Relaxed structures from a DFT study of CH3C(CH3)N adsorbed on Al-terminated Al3Ta(110)

They can include metastable forms and reference structures, such as a clean host or a free molecule. Learned potentials proposed many of the starting structures, and made any amorphous part.

A slab (Al66C3H6NTa18), relaxed in rev-vdW-DF2 with the first 48 atoms held:
94
Lattice="10.8783 0 0 -2.7196 12.8247 0 0 0 25" pbc="T T F"
Al 1.36 2.138 6
Al 4.079 2.138 6
Al 6.799 2.138 6
Al 9.518 2.138 6
Al -1.36 6.412 6
Al 1.36 6.412 6
Al 4.079 6.412 6
Al 6.799 6.412 6
Al -1.36 10.687 6
Al 1.36 10.687 6
Al 4.079 10.687 6
Al 6.799 10.687 6
Al 0 0 7.36
Ta 2.72 0 7.36
Al 5.439 0 7.36
Ta 8.159 0 7.36
Ta 0 4.275 7.36
Al 2.72 4.275 7.36
Ta 5.439 4.275 7.36
Al 8.159 4.275 7.36
Al 0 8.55 7.36
Ta 2.72 8.55 7.36
Al 5.439 8.55 7.36
Ta 8.159 8.55 7.36
Al 1.36 2.138 8.72
Al 4.079 2.138 8.72
Al 6.799 2.138 8.72
Al 9.518 2.138 8.72
Al -1.36 6.412 8.72
Al 1.36 6.412 8.72
Al 4.079 6.412 8.72
Al 6.799 6.412 8.72
Al -1.36 10.687 8.72
Al 1.36 10.687 8.72
Al 4.079 10.687 8.72
Al 6.799 10.687 8.72
Ta 0 0 10.079
Al 2.72 0 10.079
Ta 5.439 0 10.079
Al 8.159 0 10.079
Al 0 4.275 10.079
Ta 2.72 4.275 10.079
Al 5.439 4.275 10.079
Ta 8.159 4.275 10.079
Ta 0 8.55 10.079
Al 2.72 8.55 10.079
Ta 5.439 8.55 10.079
Al 8.159 8.55 10.079
Al 1.36 2.139 11.41
Al 4.079 2.14 11.412
Al 6.797 2.135 11.412
Al 9.52 2.134 11.411
Al -1.358 6.41 11.41
Al 1.357 6.411 11.412
Al 4.076 6.412 11.412
Al 6.802 6.411 11.412
Al -1.365 10.686 11.417
Al 1.366 10.686 11.416
Al 4.088 10.683 11.439
Al 6.79 10.685 11.438
Ta 8.157 0.011 12.744
Ta 2.722 0.011 12.79
Ta 0.002 4.274 12.788
Ta 5.436 4.288 12.799
Ta 2.714 8.55 12.779
Ta 8.163 8.55 12.779
Al 5.44 8.546 12.921
Al 2.718 4.281 12.999
Al 8.16 4.275 13.005
Al -0.001 8.551 13
Al 2.727 12.816 13.02
Al 8.151 12.814 13.018
Al 1.353 2.137 14.046
Al 4.086 2.142 14.047
Al 9.508 2.126 14.047
Al -1.361 6.419 14.045
Al 1.356 6.418 14.046
Al 6.81 2.129 14.05
Al 4.074 6.426 14.058
Al 6.806 6.426 14.056
Al -1.344 10.674 14.056
Al 1.345 10.674 14.055
Al 4.056 10.675 14.152
Al 6.822 10.676 14.153
N 5.439 10.486 15.497
C 5.438 10.39 16.784
H 3.286 10.235 16.92
H 7.595 10.344 16.927
C 4.16 10.357 17.574
C 6.711 10.357 17.579
H 4.046 11.295 18.144
H 6.739 9.471 18.234
H 6.769 11.24 18.24
H 4.174 9.538 18.311

A slab (Al66C3H6NTa18), relaxed in rev-vdW-DF2 with the first 48 atoms held:
94
Lattice="10.8783 0 0 -2.7196 12.8247 0 0 0 25" pbc="T T F"
Al 1.36 2.138 6
Al 4.079 2.138 6
Al 6.799 2.138 6
Al 9.518 2.138 6
Al -1.36 6.412 6
Al 1.36 6.412 6
Al 4.079 6.412 6
Al 6.799 6.412 6
Al -1.36 10.687 6
Al 1.36 10.687 6
Al 4.079 10.687 6
Al 6.799 10.687 6
Al 0 0 7.36
Ta 2.72 0 7.36
Al 5.439 0 7.36
Ta 8.159 0 7.36
Ta 0 4.275 7.36
Al 2.72 4.275 7.36
Ta 5.439 4.275 7.36
Al 8.159 4.275 7.36
Al 0 8.55 7.36
Ta 2.72 8.55 7.36
Al 5.439 8.55 7.36
Ta 8.159 8.55 7.36
Al 1.36 2.138 8.72
Al 4.079 2.138 8.72
Al 6.799 2.138 8.72
Al 9.518 2.138 8.72
Al -1.36 6.412 8.72
Al 1.36 6.412 8.72
Al 4.079 6.412 8.72
Al 6.799 6.412 8.72
Al -1.36 10.687 8.72
Al 1.36 10.687 8.72
Al 4.079 10.687 8.72
Al 6.799 10.687 8.72
Ta 0 0 10.079
Al 2.72 0 10.079
Ta 5.439 0 10.079
Al 8.159 0 10.079
Al 0 4.275 10.079
Ta 2.72 4.275 10.079
Al 5.439 4.275 10.079
Ta 8.159 4.275 10.079
Ta 0 8.55 10.079
Al 2.72 8.55 10.079
Ta 5.439 8.55 10.079
Al 8.159 8.55 10.079
Al 1.359 2.136 11.41
Al 4.078 2.141 11.411
Al 6.8 2.14 11.412
Al 9.518 2.135 11.412
Al 1.365 6.413 11.417
Al 4.088 6.415 11.438
Al 6.79 6.417 11.439
Al 9.513 6.414 11.416
Al -1.357 10.689 11.412
Al 1.358 10.69 11.41
Al 4.076 10.689 11.412
Al 6.803 10.688 11.412
Ta 5.44 4.264 12.745
Ta 2.717 0.001 12.788
Ta -0.002 4.264 12.79
Ta 2.715 8.549 12.778
Ta 8.164 8.55 12.778
Ta 5.443 12.811 12.799
Al 5.438 8.554 12.92
Al 5.438 -0.001 13.005
Al 2.727 4.286 13.018
Al 8.151 4.283 13.02
Al 0.001 8.548 13
Al -2.718 12.819 12.999
Al 1.367 2.138 14.046
Al 4.09 2.149 14.047
Al 9.512 2.133 14.047
Al -1.356 10.681 14.046
Al 1.361 10.681 14.045
Al 6.788 2.145 14.05
Al -1.345 6.426 14.055
Al 1.344 6.426 14.056
Al 4.072 10.673 14.056
Al 6.804 10.674 14.058
Al 4.056 6.423 14.153
Al 6.822 6.425 14.151
N 5.439 6.635 15.493
C 5.444 6.776 16.776
H 3.287 6.764 16.93
H 7.585 7.039 16.903
C 4.174 6.843 17.574
C 6.726 6.835 17.557
H 6.898 5.869 18.064
H 4.121 7.791 18.134
H 4.148 6.033 18.322
H 6.679 7.604 18.344

A slab (Al66C3H6NTa18), relaxed in rev-vdW-DF2 with the first 48 atoms held:
94
Lattice="10.8783 0 0 -2.7196 12.8247 0 0 0 25" pbc="T T F"
Al 1.36 2.138 6
Al 4.079 2.138 6
Al 6.799 2.138 6
Al 9.518 2.138 6
Al -1.36 6.412 6
Al 1.36 6.412 6
Al 4.079 6.412 6
Al 6.799 6.412 6
Al -1.36 10.687 6
Al 1.36 10.687 6
Al 4.079 10.687 6
Al 6.799 10.687 6
Al 0 0 7.36
Ta 2.72 0 7.36
Al 5.439 0 7.36
Ta 8.159 0 7.36
Ta 0 4.275 7.36
Al 2.72 4.275 7.36
Ta 5.439 4.275 7.36
Al 8.159 4.275 7.36
Al 0 8.55 7.36
Ta 2.72 8.55 7.36
Al 5.439 8.55 7.36
Ta 8.159 8.55 7.36
Al 1.36 2.138 8.72
Al 4.079 2.138 8.72
Al 6.799 2.138 8.72
Al 9.518 2.138 8.72
Al -1.36 6.412 8.72
Al 1.36 6.412 8.72
Al 4.079 6.412 8.72
Al 6.799 6.412 8.72
Al -1.36 10.687 8.72
Al 1.36 10.687 8.72
Al 4.079 10.687 8.72
Al 6.799 10.687 8.72
Ta 0 0 10.079
Al 2.72 0 10.079
Ta 5.439 0 10.079
Al 8.159 0 10.079
Al 0 4.275 10.079
Ta 2.72 4.275 10.079
Al 5.439 4.275 10.079
Ta 8.159 4.275 10.079
Ta 0 8.55 10.079
Al 2.72 8.55 10.079
Ta 5.439 8.55 10.079
Al 8.159 8.55 10.079
Al 1.356 2.137 11.412
Al 4.082 2.136 11.412
Al 6.801 2.135 11.41
Al 9.516 2.136 11.412
Al -1.354 6.411 11.416
Al 1.369 6.408 11.439
Al 4.071 6.41 11.438
Al 6.793 6.411 11.417
Al -1.36 10.69 11.412
Al 1.358 10.685 11.412
Al 4.081 10.683 11.411
Al 6.8 10.689 11.41
Ta 2.718 8.561 12.744
Ta 2.716 0.013 12.799
Ta 8.161 0 12.788
Ta -0.005 4.275 12.779
Ta 5.444 4.276 12.779
Ta 8.161 8.561 12.79
Al 2.72 4.271 12.921
Al -0.002 0.006 12.999
Al 5.44 0.001 13.005
Al 8.158 4.277 12.999
Al 0.007 8.541 13.02
Al 5.432 8.539 13.018
Al 6.798 2.144 14.045
Al 9.515 2.143 14.046
Al -1.354 10.691 14.047
Al 4.069 10.676 14.047
Al 6.792 10.687 14.046
Al 1.355 2.151 14.058
Al 4.087 2.151 14.056
Al 6.815 6.399 14.056
Al 9.504 6.399 14.056
Al 1.371 10.679 14.05
Al 1.336 6.4 14.153
Al 4.102 6.401 14.151
N 2.719 6.209 15.496
C 2.723 6.106 16.782
H 4.868 5.878 16.917
H 0.566 6.12 16.935
C 1.453 6.061 17.581
C 4.004 6.076 17.567
H 4.159 7.05 18.064
H 1.4 5.129 18.168
H 1.426 6.892 18.306
H 3.968 5.315 18.361

A slab (Al66C3H6NTa18), relaxed in rev-vdW-DF2 with the first 48 atoms held:
94
Lattice="10.8783 0 0 -2.7196 12.8247 0 0 0 25" pbc="T T F"
Al 1.36 2.138 6
Al 4.079 2.138 6
Al 6.799 2.138 6
Al 9.518 2.138 6
Al -1.36 6.412 6
Al 1.36 6.412 6
Al 4.079 6.412 6
Al 6.799 6.412 6
Al -1.36 10.687 6
Al 1.36 10.687 6
Al 4.079 10.687 6
Al 6.799 10.687 6
Al 0 0 7.36
Ta 2.72 0 7.36
Al 5.439 0 7.36
Ta 8.159 0 7.36
Ta 0 4.275 7.36
Al 2.72 4.275 7.36
Ta 5.439 4.275 7.36
Al 8.159 4.275 7.36
Al 0 8.55 7.36
Ta 2.72 8.55 7.36
Al 5.439 8.55 7.36
Ta 8.159 8.55 7.36
Al 1.36 2.138 8.72
Al 4.079 2.138 8.72
Al 6.799 2.138 8.72
Al 9.518 2.138 8.72
Al -1.36 6.412 8.72
Al 1.36 6.412 8.72
Al 4.079 6.412 8.72
Al 6.799 6.412 8.72
Al -1.36 10.687 8.72
Al 1.36 10.687 8.72
Al 4.079 10.687 8.72
Al 6.799 10.687 8.72
Ta 0 0 10.079
Al 2.72 0 10.079
Ta 5.439 0 10.079
Al 8.159 0 10.079
Al 0 4.275 10.079
Ta 2.72 4.275 10.079
Al 5.439 4.275 10.079
Ta 8.159 4.275 10.079
Ta 0 8.55 10.079
Al 2.72 8.55 10.079
Ta 5.439 8.55 10.079
Al 8.159 8.55 10.079
Al 1.358 2.14 11.407
Al 4.078 2.139 11.411
Al 6.801 2.127 11.411
Al 9.517 2.135 11.416
Al -1.359 6.409 11.408
Al 1.358 6.407 11.409
Al 4.08 6.406 11.412
Al 6.8 6.408 11.412
Al -1.365 10.684 11.414
Al 1.366 10.687 11.408
Al 4.08 10.686 11.433
Al 6.795 10.701 11.427
Ta 2.716 0.021 12.77
Ta -0.005 4.274 12.782
Ta 5.442 4.272 12.786
Ta 2.719 8.535 12.767
Ta 8.158 8.53 12.776
Ta 5.434 12.782 12.913
Al 0.022 0.006 12.973
Al 2.716 4.277 12.998
Al 8.16 4.278 12.999
Al -0.001 8.533 12.996
Al 5.432 8.526 12.962
Al 2.692 12.812 13.005
Al 1.353 2.145 14.046
Al 4.072 2.146 14.048
Al 6.795 2.159 14.04
Al 1.363 6.41 14.046
Al 9.518 6.404 14.046
Al 1.294 10.695 14.043
Al 9.522 2.153 14.062
Al 4.074 6.404 14.059
Al 6.798 6.399 14.056
Al 3.882 10.589 14.139
Al 6.966 10.605 14.056
Al -1.318 10.696 14.057
N 5.526 11.585 14.742
H 6.24 0.308 15.905
C 4.801 11.367 15.921
H 5.707 9.426 16.32
C 4.113 12.521 16.601
C 5.354 10.321 16.86
H 7.59 0.362 17.065
H 6.216 10.731 17.425
H 3.445 12.16 17.395
H 4.598 10.001 17.592
